Relaxed surfaces of CrSi4Zn7Li12O24 (Pm)

Miller indices refer to the conventional cell with roughly a = 16.2 Å, b = 6.3 Å, c = 5.0 Å, beta = 90.0°. A slab's termination, or an adsorbate's site, needn't be the most stable one. Unless it was free, the lattice is the bulk crystal's, which may come from another functional.

A (100) slab (1 Cr, 12 Li, 24 O, 4 Si and 7 Zn atoms), relaxed in r2SCAN with the first 16 atoms held:
48
Lattice="4.9948 0 0 0 6.193 0 0 0 28.5893" pbc="T T F"
O 0.539 1.574 12.478
Zn 2.462 1.561 12.48
O 0.539 4.619 12.478
Zn 2.462 4.632 12.48
O 3.075 0 13.408
Zn 0.057 0 13.527
Zn 0.068 3.097 13.548
O 3.037 3.097 13.753
O 0.575 0 15.345
Zn 2.476 0 15.304
O 0.878 3.097 15.347
Si 2.508 3.097 15.355
O 3.082 1.762 16.099
O 3.082 4.431 16.099
Li 0.048 1.528 16.188
Li 0.048 4.665 16.188
O 0.538 1.354 7.179
O 0.538 4.839 7.179
Li 2.428 1.61 7.406
Li 2.428 4.583 7.406
O 3.286 0 7.901
Cr 4.967 0 7.926
Li 4.944 3.097 8.125
O 3.047 3.097 8.259
O 0.502 0 9.48
O 0.85 3.097 9.741
Si 2.465 3.097 9.802
Li 2.587 0 9.908
O 3.028 1.752 10.575
O 3.028 4.441 10.575
Li 4.987 1.695 10.722
Li 4.987 4.499 10.722
Li 2.544 1.546 17.995
Li 2.544 4.647 17.995
O 0.568 1.362 18.094
O 0.568 4.831 18.094
Si 0.018 0 18.834
O 3.378 0 18.811
Zn 0.018 3.097 18.865
O 3.036 3.097 19.075
O 0.543 0 20.406
Zn 2.542 0 20.633
O 0.876 3.097 20.676
Si 2.524 3.097 20.651
Li 4.961 1.581 21.337
Li 4.961 4.612 21.337
O 3.081 1.735 21.367
O 3.081 4.458 21.367

A (100) slab (1 Cr, 12 Li, 24 O, 4 Si and 7 Zn atoms), relaxed in r2SCAN with the first 16 atoms held:
48
Lattice="4.9948 0 0 0 6.193 0 0 0 28.7054" pbc="T T F"
Li 2.571 1.68 12.518
Li 2.571 4.513 12.518
O 0.537 1.347 12.562
O 0.537 4.846 12.562
O 3.332 0 13.321
Cr 4.983 0 13.34
Li 4.955 3.097 13.529
O 3.059 3.097 13.638
O 0.521 0 14.879
O 0.851 3.097 15.133
Si 2.468 3.097 15.165
Li 2.598 0 15.274
O 3.03 1.755 15.96
O 3.03 4.438 15.96
Li 4.981 1.714 16.112
Li 4.981 4.479 16.112
O 0.522 1.358 7.319
O 0.522 4.835 7.319
Li 2.402 1.508 7.359
Li 2.402 4.685 7.359
O 3.313 0 8.035
Si 4.962 0 8.043
Zn 4.979 3.097 8.031
O 2.983 3.097 8.274
O 0.483 0 9.619
Si 2.452 3.097 9.841
Zn 2.456 0 9.854
O 0.82 3.097 9.855
O 3.005 1.749 10.604
O 3.005 4.444 10.604
Li 4.978 1.569 10.677
Li 4.978 4.624 10.677
Zn 2.473 1.548 17.866
O 0.543 1.552 17.864
O 0.543 4.641 17.864
Zn 2.473 4.645 17.866
O 3.094 0 18.791
Zn 0.068 3.097 18.901
Zn 0.066 0 18.952
O 3.039 3.097 19.054
O 0.912 3.097 20.689
Si 2.55 3.097 20.693
O 0.609 0 20.774
Zn 2.525 0 20.755
O 3.155 1.756 21.355
O 3.155 4.437 21.355
Li 0.017 1.579 21.451
Li 0.017 4.614 21.451
